Relaxed crystal structures

TmGaS3 (Ama2), relaxed in r2SCAN+rVV10:
{"group": "Ama2", "cell": {"a": 3.817, "b": 20.615, "c": 6.257}, "sites": [["Tm", "4b", 0.25, 0.1706, 0], ["Ga", "4b", 0.25, 0.3818, 0.0658], ["S", "4b", 0.25, 0.0723, 0.7114], ["S", "4b", 0.25, 0.2804, 0.2355], ["S", "4b", 0.25, 0.3886, 0.7108]]}

SnGeS3 (P21/c), relaxed in r2SCAN+rVV10:
{"group": "P2_1/c", "cell": {"a": 7.312, "b": 10.14, "c": 6.849, "beta": 105.2}, "sites": [["Sn", "4e", 0.1234, 0.0802, 0.2743], ["Ge", "4e", 0.3177, 0.7093, 0.4966], ["S", "4e", 0.0529, 0.6769, 0.9196], ["S", "4e", 0.2225, 0.5054, 0.415], ["S", "4e", 0.4907, 0.2159, 0.6873]]}

ScInS3 (P21/m), relaxed in r2SCAN+rVV10:
{"group": "P2_1/m", "cell": {"a": 6.665, "b": 3.728, "c": 9.036, "beta": 87.42}, "sites": [["Sc", "2e", 0.0892, 0.25, 0.1731], ["In", "2e", 0.3879, 0.25, 0.7739], ["S", "2e", 0.0548, 0.25, 0.6689], ["S", "2e", 0.4029, 0.25, 0.3263], ["S", "2e", 0.7615, 0.25, 1.0123]]}

ScInS3 (P-1), relaxed in r2SCAN+rVV10:
{"group": "P-1", "cell": {"a": 6.734, "b": 3.766, "c": 9.048, "alpha": 94.88, "beta": 87.19, "gamma": 84.74}, "sites": [["Sc", "2i", 0.0881, 0.2542, 0.1666], ["In", "2i", 0.3886, 0.3285, 0.7492], ["S", "2i", 0.0568, 0.2006, 0.6715], ["S", "2i", 0.3951, 0.2233, 0.3307], ["S", "2i", 0.7649, 0.3105, 0.0088]]}
